Relaxed surfaces of CuPd10Sc12Sb12Ba2S2 (Pmm2)

Miller indices refer to the conventional cell with roughly a = 4.5 Å, b = 4.5 Å, c = 44.4 Å. A slab's termination, or an adsorbate's site, needn't be the most stable one. Unless it was free, the lattice is the bulk crystal's, which may come from another functional.

A (110) slab with Ba4S6Sb14Sc14 beyond the crystal's formula (Ba10Cu3Pd30S12Sb50Sc50), relaxed in r2SCAN:
155
Lattice="6.3022 0 0 0 44.3289 0 0 0 31.5555" pbc="T T F"
Ba 4.877 24.532 7.747
S 1.719 25.216 7.744
Sc 1.713 27.408 8.549
S 5.975 22.022 8.62
Sb 4.785 28.108 8.579
Ba 1.407 23.669 10.502
Ba 4.748 20.29 10.595
Sb 1.597 1.535 10.888
Sb 4.748 4.666 10.888
Sb 1.595 7.807 10.897
Sb 4.754 10.931 10.914
Sb 4.71 30.176 10.937
Sb 1.603 33.361 10.911
Sb 4.753 36.473 10.893
Sb 1.6 39.604 10.892
Sb 4.75 42.732 10.889
Sc 4.746 1.526 11.056
Sc 1.596 4.657 11.058
Sc 4.738 7.779 11.067
Sc 1.588 10.933 11.112
Sb 1.647 14.157 11.099
S 4.593 24.375 11.052
Sc 4.765 33.366 11.07
Sc 1.612 36.485 11.067
Sc 4.749 39.6 11.059
Sc 1.598 42.731 11.057
Sc 4.636 13.994 11.182
Sb 4.696 16.928 11.164
S 1.57 19.733 11.228
Sc 1.737 30.3 11.178
Sc 4.768 26.846 11.271
Sb 1.477 27.2 11.301
Sc 1.37 17.301 11.492
Pd 3.175 3.097 12.611
Pd 0.024 6.227 12.613
Pd 3.173 9.363 12.629
Pd 0.024 31.774 12.633
Pd 3.179 34.917 12.626
Pd 0.024 38.04 12.615
Pd 3.175 41.169 12.613
Pd 0.023 44.297 12.611
Pd 0.014 12.502 12.665
Cu 3.171 15.645 12.823
Pd 3.237 28.655 12.754
S 4.738 20.184 14.132
Ba 4.718 23.66 14.079
Sc 1.599 1.53 14.155
Sb 4.75 1.531 14.194
Sb 1.599 4.658 14.194
Sc 4.75 4.657 14.155
Sc 1.6 7.782 14.158
Sb 4.751 7.788 14.198
Sb 1.6 10.921 14.215
Sc 4.746 10.922 14.172
Sc 1.579 14.055 14.216
Sc 4.791 17.577 14.162
Ba 1.587 20.553 14.16
S 1.566 23.945 14.177
Sb 1.593 30.159 14.236
Sc 4.787 30.17 14.22
Sc 1.598 33.328 14.166
Sb 4.739 33.329 14.196
Sb 1.598 36.471 14.2
Sc 4.754 36.471 14.161
Sc 1.599 39.603 14.157
Sb 4.749 39.603 14.195
Sb 1.599 42.732 14.194
Sc 4.75 42.731 14.155
Sb 4.759 14.131 14.254
Sc 1.595 26.642 14.253
Sb 4.731 26.975 14.292
Sb 1.601 17.15 14.38
Pd 0.023 3.096 15.778
Pd 3.174 6.222 15.778
Pd 0.023 9.351 15.778
Pd 3.174 12.5 15.778
Cu 0.023 15.636 15.778
Pd 0.023 28.56 15.778
Pd 3.174 31.769 15.778
Pd 0.023 34.898 15.778
Pd 3.174 38.04 15.778
Pd 0.023 41.169 15.778
Pd 3.174 44.297 15.778
Sb 4.748 17.15 17.176
Sb 4.749 10.921 17.34
Sb 1.59 14.131 17.302
Sc 4.769 14.055 17.339
Sc 4.754 26.642 17.303
Sb 1.617 26.975 17.263
Sc 1.561 30.17 17.336
Sb 4.756 30.159 17.32
Sb 1.599 1.531 17.362
Sc 4.749 1.53 17.401
Sc 1.598 4.657 17.401
Sb 4.75 4.658 17.361
Sb 1.598 7.788 17.358
Sc 4.749 7.782 17.397
Sc 1.603 10.922 17.384
Sc 1.557 17.577 17.394
S 1.61 20.184 17.424
Ba 4.761 20.553 17.396
S 4.782 23.945 17.378
Sb 1.609 33.329 17.36
Sc 4.751 33.328 17.389
Sc 1.595 36.471 17.395
Sb 4.75 36.471 17.356
Sb 1.599 39.603 17.361
Sc 4.75 39.603 17.398
Sc 1.598 42.731 17.4
Sb 4.75 42.732 17.362
Ba 1.63 23.66 17.476
Cu 3.177 15.645 18.733
Pd 3.112 28.655 18.801
Pd 3.174 3.097 18.945
Pd 0.022 6.227 18.942
Pd 3.176 9.363 18.927
Pd 0.032 12.502 18.89
Pd 0.022 31.774 18.923
Pd 3.169 34.917 18.93
Pd 0.022 38.04 18.94
Pd 3.174 41.169 18.943
Pd 0.023 44.297 18.944
Sc 4.979 17.301 20.064
S 4.779 19.733 20.327
Sc 1.58 26.846 20.284
Sb 4.871 27.2 20.255
Sc 4.76 10.933 20.444
Sc 1.713 13.994 20.373
Sb 1.653 16.928 20.392
Sc 4.611 30.3 20.377
Sc 1.602 1.526 20.5
Sc 4.753 4.657 20.497
Sc 1.611 7.779 20.489
Sb 4.701 14.157 20.456
S 1.755 24.375 20.503
Sc 1.584 33.366 20.486
Sc 4.737 36.485 20.488
Sc 1.6 39.6 20.496
Sc 4.75 42.731 20.498
Sb 1.594 10.931 20.641
Sb 1.639 30.176 20.619
Sb 4.745 33.361 20.644
Sb 4.751 1.535 20.667
Sb 1.601 4.666 20.667
Sb 4.753 7.807 20.659
Sb 1.596 36.473 20.663
Sb 4.748 39.604 20.663
Sb 1.598 42.732 20.667
Ba 1.6 20.29 20.96
Ba 4.941 23.669 21.054
S 0.373 22.022 22.936
Sc 4.636 27.408 23.007
Sb 1.563 28.108 22.976
Ba 1.472 24.532 23.809
S 4.629 25.216 23.811

A (110) slab with Ba6Pd4S6Sb12Sc12 beyond the crystal's formula (Ba12Cu3Pd34S12Sb48Sc48), relaxed in r2SCAN:
157
Lattice="6.3022 0 0 0 44.3289 0 0 0 31.5555" pbc="T T F"
Ba 1.539 20.541 7.834
Ba 4.729 23.789 7.832
S 4.696 20.831 7.912
S 1.572 23.477 7.906
Pd 6.263 3.346 9.776
Pd 3.227 44.236 9.773
Sb 1.593 1.624 10.882
Sb 4.604 5.007 10.92
Sb 1.563 8.047 10.931
Sb 4.726 11.152 10.918
Ba 4.641 20.45 10.916
Ba 1.623 23.955 10.912
Sb 1.599 33.324 10.911
Sb 4.767 36.426 10.908
Sb 1.625 39.546 10.928
Sb 4.886 42.573 10.92
S 1.473 19.989 10.985
S 4.779 24.343 10.969
Sb 4.766 30.137 10.973
Sc 4.745 1.613 11.099
Sc 1.613 4.942 11.08
Sc 4.766 8.06 11.089
Sc 1.579 11.136 11.123
Sb 1.621 14.363 11.071
Sb 4.644 17.138 11.129
Sb 1.574 27.246 11.057
Sc 1.683 30.217 11.142
Sc 4.736 33.265 11.089
Sc 1.599 36.429 11.078
Sc 4.714 39.487 11.081
Sc 1.574 42.617 11.077
Sc 4.631 14.19 11.182
Sc 4.949 26.966 11.408
Sc 1.331 17.427 11.478
Pd 0.043 0.021 12.595
Pd 3.15 3.223 12.594
Pd 6.3 6.416 12.645
Pd 0.032 31.75 12.644
Pd 3.181 34.881 12.625
Pd 0.027 38.008 12.64
Pd 3.198 41.157 12.644
Pd 3.168 9.569 12.654
Pd 0.01 12.704 12.661
Cu 3.162 15.817 12.803
Pd 3.208 28.614 12.751
Sc 1.598 1.617 14.139
Sb 4.749 1.621 14.186
Sb 1.584 4.797 14.196
Sc 4.744 4.792 14.157
Sc 1.598 7.964 14.173
Sb 4.736 7.972 14.216
Sb 1.592 11.122 14.222
Sc 4.746 11.124 14.181
Sc 1.573 14.252 14.217
Sc 4.759 17.705 14.205
S 4.714 20.367 14.181
Ba 1.563 20.648 14.165
Ba 4.746 23.7 14.162
S 1.591 24.005 14.172
Sc 1.573 26.757 14.164
Sb 1.592 30.152 14.23
Sc 4.773 30.178 14.203
Sc 1.603 33.31 14.168
Sb 4.752 33.316 14.204
Sb 1.607 36.449 14.204
Sc 4.751 36.447 14.168
Sc 1.6 39.597 14.17
Sb 4.765 39.597 14.213
Sb 1.613 42.772 14.195
Sc 4.755 42.771 14.157
Sb 4.752 14.327 14.254
Sb 1.598 17.328 14.345
Sb 4.721 26.998 14.314
Pd 3.174 0.045 15.778
Pd 0.023 3.199 15.778
Pd 3.174 6.365 15.778
Pd 0.023 9.54 15.778
Pd 3.174 12.697 15.778
Cu 0.023 15.828 15.778
Pd 0.023 28.578 15.778
Pd 3.174 31.753 15.778
Pd 0.023 34.888 15.778
Pd 3.174 38.03 15.778
Pd 0.023 41.205 15.778
Sb 4.75 17.328 17.21
Sb 1.628 26.998 17.241
Sb 1.613 7.972 17.339
Sb 4.756 11.122 17.333
Sb 1.597 14.327 17.302
Sc 4.776 14.252 17.339
Sb 4.756 30.152 17.325
Sb 1.584 39.597 17.343
Sb 1.599 1.621 17.37
Sc 4.75 1.617 17.417
Sc 1.605 4.792 17.399
Sb 4.765 4.797 17.36
Sc 4.751 7.964 17.383
Sc 1.602 11.124 17.375
Sc 1.59 17.705 17.35
S 1.634 20.367 17.375
Ba 4.785 20.648 17.391
Ba 1.602 23.7 17.394
S 4.757 24.005 17.384
Sc 4.776 26.757 17.391
Sc 1.576 30.178 17.352
Sb 1.597 33.316 17.351
Sc 4.745 33.31 17.387
Sc 1.598 36.447 17.388
Sb 4.741 36.449 17.351
Sc 4.748 39.597 17.385
Sc 1.593 42.771 17.398
Sb 4.736 42.772 17.361
Cu 3.187 15.817 18.752
Pd 3.14 28.614 18.804
Pd 0.048 6.416 18.91
Pd 3.18 9.569 18.901
Pd 0.037 12.704 18.895
Pd 0.015 31.75 18.911
Pd 3.168 34.881 18.93
Pd 0.019 38.008 18.916
Pd 3.15 41.157 18.911
Pd 0.004 0.021 18.96
Pd 3.198 3.223 18.962
Sc 5.017 17.427 20.077
Sc 1.399 26.966 20.147
Sc 4.769 11.136 20.432
Sc 1.718 14.19 20.373
Sb 1.705 17.138 20.427
Sc 4.666 30.217 20.414
Sc 1.603 1.613 20.457
Sc 4.735 4.942 20.476
Sc 1.582 8.06 20.467
Sb 4.727 14.363 20.485
Sb 4.775 27.246 20.499
Sc 1.612 33.265 20.466
Sc 4.749 36.429 20.478
Sc 1.634 39.487 20.475
Sc 4.775 42.617 20.479
Sb 1.744 5.007 20.635
Sb 4.786 8.047 20.625
Sb 1.623 11.152 20.637
S 4.875 19.989 20.57
Ba 1.708 20.45 20.64
Ba 4.726 23.955 20.643
S 1.57 24.343 20.587
Sb 1.582 30.137 20.582
Sb 4.749 33.324 20.645
Sb 1.581 36.426 20.648
Sb 4.724 39.546 20.628
Sb 1.462 42.573 20.635
Sb 4.755 1.624 20.673
Pd 0.085 3.346 21.78
Pd 3.121 44.236 21.783
S 1.652 20.831 23.644
S 4.777 23.477 23.65
Ba 4.81 20.541 23.722
Ba 1.62 23.789 23.723

A (110) slab with Ba4Cu2S6Sb14Sc14 beyond the crystal's formula (Ba10Cu5Pd30S12Sb50Sc50), relaxed in r2SCAN:
157
Lattice="6.3022 0 0 0 44.3289 0 0 0 31.5555" pbc="T T F"
Ba 1.4 20.162 7.383
S 4.541 19.483 7.652
Sb 1.493 16.833 8.233
Sc 4.523 17.252 8.401
S 0.385 22.575 8.511
Cu 0.022 15.693 9.929
Ba 4.913 21.005 10.317
Ba 1.568 24.095 10.681
Sb 1.594 1.628 10.884
Sb 4.742 4.753 10.887
Sb 1.586 7.888 10.906
Sb 1.582 33.477 10.922
Sb 4.75 36.585 10.897
Sb 1.597 39.713 10.888
Sb 4.748 42.833 10.885
Sc 4.742 1.611 11.048
Sb 4.738 10.998 10.957
S 1.683 20.145 11.042
Sb 4.741 30.312 11.006
Sc 4.739 39.689 11.046
Sc 1.592 42.818 11.046
Sc 1.589 4.735 11.055
Sc 4.725 7.858 11.079
Sc 1.532 10.975 11.141
Sb 1.615 14.133 11.131
Sc 1.671 17.692 11.096
Sb 1.495 27.415 11.102
Sc 1.657 30.353 11.135
Sc 4.719 33.397 11.08
Sc 1.592 36.569 11.05
Sc 4.59 14.011 11.163
S 4.701 24.503 11.222
Sb 4.729 17.228 11.278
Sc 4.888 26.982 11.441
Pd 0.023 0.063 12.605
Pd 3.173 3.183 12.607
Pd 0.019 6.306 12.613
Pd 3.158 9.436 12.649
Pd 3.176 35.031 12.616
Pd 0.023 38.154 12.607
Pd 3.174 41.273 12.605
Pd 6.287 12.582 12.723
Cu 3.139 15.766 12.736
Pd 0.028 31.905 12.655
Pd 3.201 28.739 12.752
Ba 1.602 20.718 14.058
S 1.565 24.1 14.134
Sc 1.538 26.848 14.136
Sc 1.598 1.617 14.153
Sb 4.749 1.621 14.191
Sb 1.597 4.74 14.192
Sc 4.748 4.737 14.155
Sc 1.594 7.859 14.167
Sb 4.749 7.866 14.2
Sb 1.594 11.017 14.234
Sc 4.724 11.006 14.198
Sc 1.569 14.189 14.229
Sb 4.739 14.279 14.236
Sb 1.585 17.291 14.24
S 4.755 20.309 14.248
Ba 4.724 23.804 14.176
Sb 1.588 30.294 14.231
Sc 4.766 30.307 14.201
Sc 1.603 33.454 14.17
Sb 4.747 33.465 14.207
Sb 1.6 36.591 14.193
Sc 4.75 36.586 14.155
Sc 1.599 39.707 14.154
Sb 4.751 39.711 14.191
Sb 1.599 42.83 14.19
Sc 4.75 42.827 14.153
Sc 4.733 17.755 14.265
Sb 4.7 27.132 14.35
Pd 3.174 0.063 15.778
Pd 0.023 3.181 15.778
Pd 3.174 6.3 15.778
Pd 0.023 9.428 15.778
Pd 3.174 12.633 15.778
Cu 0.023 15.824 15.778
Pd 0.023 28.715 15.778
Pd 3.174 31.897 15.778
Pd 0.023 35.039 15.778
Pd 3.174 38.157 15.778
Pd 0.023 41.275 15.778
Sb 1.649 27.132 17.206
Sb 4.754 11.017 17.322
Sc 4.78 14.189 17.327
Sb 1.61 14.279 17.319
Sb 4.764 17.291 17.316
Sc 1.615 17.755 17.291
S 1.594 20.309 17.308
Sb 4.76 30.294 17.324
Sb 1.601 33.465 17.348
Sb 1.599 1.621 17.365
Sc 4.75 1.617 17.402
Sc 1.6 4.737 17.401
Sb 4.751 4.74 17.363
Sb 1.6 7.866 17.355
Sc 4.754 7.859 17.389
Sc 1.625 11.006 17.357
Ba 1.624 23.804 17.379
S 4.783 24.1 17.421
Sc 4.81 26.848 17.42
Sc 1.583 30.307 17.354
Sc 4.746 33.454 17.386
Sc 1.599 36.586 17.4
Sb 4.749 36.591 17.362
Sb 1.598 39.711 17.364
Sc 4.75 39.707 17.402
Sc 1.599 42.827 17.403
Sb 4.749 42.83 17.365
Ba 4.747 20.718 17.497
Pd 0.062 12.582 18.832
Cu 3.21 15.766 18.82
Pd 3.148 28.739 18.803
Pd 3.176 3.183 18.949
Pd 0.027 6.306 18.942
Pd 3.191 9.436 18.907
Pd 0.018 31.905 18.9
Pd 3.172 35.031 18.939
Pd 0.023 38.154 18.949
Pd 0.023 0.063 18.95
Pd 3.174 41.273 18.95
Sc 1.46 26.982 20.115
Sb 1.619 17.228 20.278
S 1.648 24.503 20.334
Sc 4.816 10.975 20.415
Sc 1.758 14.011 20.392
Sb 4.733 14.133 20.424
Sc 4.691 30.353 20.42
Sc 1.606 1.611 20.507
Sc 4.759 4.735 20.501
Sc 1.624 7.858 20.477
Sc 4.678 17.692 20.459
S 4.666 20.145 20.514
Sb 4.853 27.415 20.454
Sb 1.608 30.312 20.549
Sc 1.629 33.397 20.476
Sc 4.756 36.569 20.505
Sc 1.61 39.689 20.509
Sc 4.756 42.818 20.509
Sb 4.762 7.888 20.65
Sb 1.611 10.998 20.598
Sb 4.766 33.477 20.633
Sb 4.754 1.628 20.671
Sb 1.607 4.753 20.669
Sb 1.599 36.585 20.658
Sb 4.751 39.713 20.667
Sb 1.6 42.833 20.67
Ba 4.781 24.095 20.874
Ba 1.435 21.005 21.238
Cu 0.025 15.693 21.626
S 5.964 22.575 23.044
Sc 1.826 17.252 23.155
Sb 4.855 16.833 23.323
S 1.808 19.483 23.904
Ba 4.949 20.162 24.173

A (110) slab with Ba6Cu2S6Sb12Sc10 beyond the crystal's formula (Ba12Cu5Pd30S12Sb48Sc46), relaxed in r2SCAN:
153
Lattice="6.3022 0 0 0 44.3289 0 0 0 31.5555" pbc="T T F"
Ba 1.604 20.586 7.836
Ba 4.776 23.847 7.817
S 4.758 20.894 7.929
S 1.621 23.532 7.894
Cu 0.092 15.877 10.298
Sb 1.58 1.569 10.902
Sb 4.727 4.691 10.927
Ba 4.728 20.602 10.93
Ba 1.653 23.989 10.905
Sb 1.596 33.387 10.909
Sb 4.749 36.509 10.893
Sb 1.591 39.643 10.891
Sb 4.739 42.768 10.894
Sb 1.572 7.795 10.986
S 1.563 20.226 11.027
S 4.806 24.381 10.974
Sb 4.766 30.198 10.976
Sc 4.737 1.579 11.055
Sc 1.583 4.732 11.053
Sc 4.712 7.843 11.072
Sb 4.807 10.953 11.062
Sb 1.697 14.214 11.079
Sb 4.561 17.253 11.145
Sb 1.58 27.294 11.068
Sc 1.68 30.278 11.144
Sc 4.741 33.346 11.084
Sc 1.599 36.509 11.057
Sc 4.743 39.636 11.052
Sc 1.594 42.775 11.051
Sc 4.579 13.851 11.159
Sc 4.954 27.021 11.413
Sc 1.608 17.683 11.5
Pd 0.015 -0.004 12.609
Pd 3.158 3.12 12.618
Pd 6.291 6.241 12.646
Pd 3.195 9.365 12.637
Pd 0.029 31.816 12.642
Pd 3.177 34.949 12.615
Pd 0.022 38.076 12.609
Pd 3.17 41.2 12.608
Pd 0 12.655 12.703
Cu 3.187 15.753 12.781
Pd 3.212 28.677 12.754
Sc 1.584 7.87 14.144
Sc 1.593 1.565 14.157
Sb 4.743 1.563 14.195
Sb 1.589 4.701 14.205
Sc 4.733 4.694 14.171
Sb 4.745 7.843 14.226
Sb 1.615 11.01 14.159
Sc 4.74 11.006 14.165
Sc 1.589 14.14 14.202
Sb 4.767 14.272 14.25
Sc 4.75 17.682 14.208
S 4.737 20.373 14.191
Ba 1.587 20.674 14.201
Ba 4.756 23.757 14.165
S 1.601 24.041 14.178
Sc 1.575 26.817 14.163
Sb 1.592 30.218 14.231
Sc 4.773 30.244 14.205
Sc 1.601 33.38 14.165
Sb 4.749 33.385 14.202
Sb 1.599 36.514 14.193
Sc 4.75 36.514 14.156
Sc 1.597 39.64 14.155
Sb 4.748 39.64 14.192
Sb 1.595 42.766 14.192
Sc 4.747 42.766 14.155
Sb 1.622 17.295 14.344
Sb 4.722 27.055 14.316
Pd 0.023 3.115 15.778
Pd 3.174 6.261 15.778
Pd 0.023 9.443 15.778
Pd 3.174 12.629 15.778
Cu 0.023 15.796 15.778
Pd 0.023 28.639 15.778
Pd 3.174 31.821 15.778
Pd 0.023 34.954 15.778
Pd 3.174 38.077 15.778
Pd 0.023 41.2 15.778
Pd 3.174 44.321 15.778
Sb 4.726 17.295 17.211
Sb 1.626 27.055 17.24
Sb 1.603 7.843 17.33
Sb 1.582 14.272 17.306
Sc 1.598 17.682 17.347
Sb 4.756 30.218 17.325
Sb 1.606 1.563 17.361
Sc 4.756 1.565 17.399
Sc 1.616 4.694 17.385
Sb 4.759 4.701 17.351
Sc 4.764 7.87 17.411
Sc 1.608 11.006 17.39
Sb 4.734 11.01 17.397
Sc 4.759 14.14 17.353
S 1.611 20.373 17.365
Ba 4.762 20.674 17.355
Ba 1.592 23.757 17.39
S 4.747 24.041 17.378
Sc 4.773 26.817 17.393
Sc 1.575 30.244 17.351
Sb 1.6 33.385 17.354
Sc 4.747 33.38 17.39
Sc 1.598 36.514 17.4
Sb 4.749 36.514 17.362
Sb 1.6 39.64 17.363
Sc 4.751 39.64 17.401
Sc 1.602 42.766 17.401
Sb 4.754 42.766 17.363
Cu 3.162 15.753 18.775
Pd 3.137 28.677 18.802
Pd 0.031 -0.004 18.947
Pd 3.19 3.12 18.938
Pd 0.058 6.241 18.91
Pd 3.153 9.365 18.919
Pd 0.047 12.655 18.852
Pd 0.017 31.816 18.913
Pd 3.171 34.949 18.94
Pd 0.024 38.076 18.947
Pd 3.179 41.2 18.948
Sc 4.74 17.683 20.056
Sc 1.394 27.021 20.143
Sc 1.77 13.851 20.396
Sb 1.788 17.253 20.411
Sc 4.669 30.278 20.411
Sc 1.611 1.579 20.5
Sc 4.765 4.732 20.502
Sc 1.636 7.843 20.483
Sb 1.541 10.953 20.493
Sb 4.652 14.214 20.477
S 4.786 20.226 20.528
Sb 4.769 27.294 20.487
Sc 1.608 33.346 20.472
Sc 4.75 36.509 20.499
Sc 1.605 39.636 20.503
Sc 4.754 42.775 20.505
Sb 1.621 4.691 20.629
Sb 4.777 7.795 20.569
Ba 1.621 20.602 20.625
S 1.543 24.381 20.582
Sb 1.583 30.198 20.58
Sb 4.753 33.387 20.647
Sb 4.768 1.569 20.654
Ba 4.695 23.989 20.651
Sb 1.6 36.509 20.662
Sb 4.757 39.643 20.664
Sb 1.61 42.768 20.662
Cu 6.256 15.877 21.258
S 1.59 20.894 23.627
Ba 4.745 20.586 23.72
S 4.727 23.532 23.662
Ba 1.572 23.847 23.739

A (110) slab with Ba4S6Sb16Sc14 beyond the crystal's formula (Ba10Cu3Pd30S12Sb52Sc50), relaxed in r2SCAN:
157
Lattice="6.3022 0 0 0 44.3289 0 0 0 31.5555" pbc="T T F"
Ba 1.266 19.783 7.535
S 4.409 19.125 7.698
Sb 5.719 14.343 8.124
Sb 1.328 16.407 8.521
Sc 4.37 16.866 8.51
S 0.378 22.3 8.594
Ba 4.805 20.717 10.335
Ba 1.501 24.077 10.597
Sb 1.599 1.674 10.893
Sb 4.749 4.803 10.896
Sb 1.601 7.939 10.908
Sb 4.757 11.042 10.945
Sc 4.826 14.18 10.917
Sb 1.579 33.499 10.933
Sb 4.75 36.614 10.906
Sb 1.599 39.747 10.896
Sb 4.752 42.874 10.893
Sb 4.727 30.338 11.017
Sc 4.75 1.674 11.052
Sc 1.602 4.811 11.054
Sc 4.749 7.949 11.064
Sc 1.61 11.08 11.064
S 1.595 19.877 11.06
Sb 1.477 27.423 11.107
Sc 1.641 30.361 11.136
Sc 4.717 33.423 11.083
Sc 1.594 36.604 11.055
Sc 4.743 39.733 11.052
Sc 1.598 42.872 11.051
Sb 1.77 14.221 11.157
S 4.658 24.541 11.2
Sc 1.43 17.428 11.277
Sb 4.703 17.218 11.361
Sc 4.866 26.991 11.439
Pd 0.023 0.11 12.609
Pd 3.174 3.237 12.609
Pd 0.022 6.365 12.612
Pd 3.164 9.495 12.636
Pd 0.032 12.635 12.648
Pd 3.174 35.057 12.62
Pd 0.023 38.187 12.611
Pd 3.175 41.313 12.609
Pd 0.023 31.925 12.659
Cu 3.19 15.741 12.811
Pd 3.188 28.751 12.753
Ba 1.589 20.686 14.022
S 1.553 24.115 14.123
Sc 1.528 26.832 14.128
Sc 1.598 1.672 14.155
Sb 4.749 1.673 14.193
Sb 1.597 4.799 14.193
Sc 4.75 4.8 14.155
Sc 1.594 7.924 14.163
Sb 4.747 7.929 14.2
Sb 1.602 11.063 14.211
Sc 4.75 11.076 14.165
Sc 1.575 14.202 14.228
Sb 4.767 14.267 14.23
Sc 4.757 17.759 14.237
S 4.743 20.33 14.25
Ba 4.713 23.796 14.156
Sb 1.583 30.312 14.234
Sc 4.761 30.316 14.202
Sc 1.601 33.477 14.172
Sb 4.745 33.488 14.21
Sb 1.599 36.621 14.196
Sc 4.749 36.617 14.157
Sc 1.599 39.746 14.155
Sb 4.751 39.748 14.194
Sb 1.599 42.875 14.193
Sc 4.75 42.874 14.154
Sb 1.59 17.277 14.314
Sb 4.69 27.144 14.354
Pd 3.174 0.11 15.778
Pd 0.023 3.235 15.778
Pd 3.174 6.356 15.778
Pd 0.023 9.493 15.778
Pd 3.174 12.641 15.778
Cu 0.023 15.794 15.778
Pd 0.023 28.721 15.778
Pd 3.174 31.914 15.778
Pd 0.023 35.065 15.778
Pd 3.174 38.19 15.778
Pd 0.023 41.314 15.778
Sb 4.758 17.277 17.241
Sb 1.658 27.144 17.202
Sb 4.747 11.063 17.345
Sc 4.773 14.202 17.327
Sb 1.582 14.267 17.326
Sc 1.591 17.759 17.319
S 1.606 20.33 17.306
Sb 4.766 30.312 17.321
Sb 1.604 33.488 17.345
Sb 1.599 1.673 17.363
Sc 4.75 1.672 17.401
Sc 1.598 4.8 17.401
Sb 4.751 4.799 17.363
Sb 1.602 7.929 17.355
Sc 4.754 7.924 17.393
Sc 1.598 11.076 17.391
Ba 1.636 23.796 17.399
S 4.796 24.115 17.433
Sc 4.82 26.832 17.427
Sc 1.587 30.316 17.354
Sc 4.747 33.477 17.384
Sc 1.599 36.617 17.399
Sb 4.749 36.621 17.359
Sb 1.598 39.748 17.362
Sc 4.75 39.746 17.4
Sc 1.599 42.874 17.401
Sb 4.749 42.875 17.363
Ba 4.76 20.686 17.533
Cu 3.158 15.741 18.745
Pd 3.161 28.751 18.803
Pd 0.023 0.11 18.946
Pd 3.175 3.237 18.946
Pd 0.025 6.365 18.943
Pd 3.184 9.495 18.92
Pd 0.015 12.635 18.907
Pd 0.023 31.925 18.896
Pd 3.174 35.057 18.936
Pd 0.023 38.187 18.945
Pd 3.174 41.313 18.946
Sc 1.483 26.991 20.117
Sb 1.646 17.218 20.195
Sc 4.918 17.428 20.278
Sb 4.579 14.221 20.398
S 1.691 24.541 20.356
Sb 4.872 27.423 20.449
Sc 4.708 30.361 20.42
Sc 1.598 1.674 20.504
Sc 4.747 4.811 20.502
Sc 1.6 7.949 20.492
Sc 4.739 11.08 20.491
S 4.754 19.877 20.496
Sb 1.621 30.338 20.539
Sc 1.632 33.423 20.472
Sc 4.754 36.604 20.5
Sc 1.605 39.733 20.504
Sc 4.75 42.872 20.504
Sb 4.747 7.939 20.648
Sb 1.592 11.042 20.61
Sc 1.523 14.18 20.638
Sb 4.77 33.499 20.623
Sb 1.599 36.614 20.65
Sb 4.749 1.674 20.663
Sb 1.599 4.803 20.66
Sb 4.749 39.747 20.659
Sb 1.597 42.874 20.662
Ba 4.848 24.077 20.959
Ba 1.544 20.717 21.22
Sb 5.021 16.407 23.035
Sc 1.979 16.866 23.046
S 5.97 22.3 22.961
Sb 0.629 14.343 23.432
S 1.939 19.125 23.858
Ba 5.083 19.783 24.021
